Relaxed structures: Fm-3m Ac(100) on P-4m2 Ga2AsP(001) [zincblende (100)]

2 cells of Ac(100) on 2 of Ga2AsP(001), with [010] along [110]; the film is strained by −2.2% and −2.2% in the plane and +4.9% along its normal. The learned potential PET-MAD placed the film on the substrate, for up to three pairs of terminations. DFT then relaxed up to 6 Å on each side of the interface, with the rest of the substrate held and the rest of the film rigid, and the same atoms of each slab alone.

The interface (Ac10As8Ga16P8), relaxed in r2SCAN+rVV10:
42
Lattice="3.9122 3.9122 0 -3.9122 3.9122 0 0 0 48" pbc="T T F"
Ga -1.956 3.915 7.371
As 0.32 3.918 7.485
As 3.59 3.916 7.49
Ga -0.001 1.961 9.013
Ga 0.001 5.872 9.016
P -1.954 1.963 10.39
P -1.957 5.862 10.39
Ga -1.956 3.912 11.721
Ga 1.956 3.912 11.721
As 0 0 13.16
As 0 3.912 13.16
Ga 0 1.956 14.599
Ga 0 5.868 14.599
P -1.956 1.956 15.94
P 1.956 1.956 15.94
Ga -1.956 3.912 17.282
Ga 1.956 3.912 17.282
As 0 0 18.721
As 0 3.912 18.721
Ga 0 1.956 20.16
Ga 0 5.868 20.16
P -1.956 1.956 21.502
P 1.956 1.956 21.502
Ga -1.953 3.912 22.846
Ga 1.96 3.912 22.826
As 0.019 3.91 24.268
As 3.9 3.91 24.268
Ga 0.004 1.953 25.701
Ga 0.004 5.866 25.702
P -1.952 2.132 27.068
P -1.952 5.683 27.068
Ga 1.962 3.907 28.045
Ac 0.004 1.95 29.493
Ac 0.005 5.862 29.493
Ac 1.962 3.905 32.353
Ac -1.953 3.905 32.589
Ac 0.003 1.951 35.361
Ac 0.003 5.864 35.361
Ac -1.954 3.916 38.092
Ac 1.958 3.916 38.092
Ac -0.002 1.96 40.726
Ac -0.002 5.872 40.726

The strained slab of Fm-3m Ac(100) alone (Ac10), relaxed in r2SCAN+rVV10:
10
Lattice="3.9122 3.9122 0 -3.9122 3.9122 0 0 0 24" pbc="T T F"
Ac 0.003 1.945 6.365
Ac 0.003 5.857 6.367
Ac -1.953 3.901 9.109
Ac 1.959 3.901 9.11
Ac 0.004 1.944 11.988
Ac 0.004 5.856 11.988
Ac -1.954 3.909 14.719
Ac 1.958 3.909 14.719
Ac -0.002 1.953 17.353
Ac -0.002 5.865 17.353

The interface (Ac10As8Ga16P8), relaxed in r2SCAN+rVV10:
42
Lattice="3.9122 3.9122 0 -3.9122 3.9122 0 0 0 48" pbc="T T F"
Ga -0.003 5.868 7.342
P -1.734 1.958 7.456
P 1.727 1.96 7.458
Ga -1.958 3.914 8.884
Ga 1.952 3.914 8.887
As -0.003 0.003 10.347
As -0.002 3.91 10.348
Ga 0 1.956 11.772
Ga 0 5.868 11.772
P -1.956 1.956 13.113
P 1.956 1.956 13.113
Ga -1.956 3.912 14.455
Ga 1.956 3.912 14.455
As 0 0 15.894
As 0 3.912 15.894
Ga 0 1.956 17.333
Ga 0 5.868 17.333
P -1.956 1.956 18.675
P 1.956 1.956 18.675
Ga -1.956 3.912 20.016
Ga 1.956 3.912 20.016
As 0 0 21.455
As 0 3.912 21.455
Ga 0.001 1.956 22.877
Ga 0.001 5.868 22.899
P -1.936 1.952 24.224
P 1.939 1.952 24.224
Ga -1.954 3.909 25.562
Ga 1.957 3.909 25.562
As 0.002 4.18 27.026
As 0.002 7.542 27.024
Ga 0.006 1.947 28.052
Ac -1.954 3.901 29.543
Ac 1.96 3.903 29.543
Ac 0.005 1.943 32.398
Ac 0.002 5.855 32.626
Ac -1.953 3.9 35.421
Ac 1.959 3.9 35.421
Ac 0.002 1.952 38.152
Ac 0.002 5.864 38.152
Ac -1.959 3.908 40.786
Ac 1.953 3.908 40.786
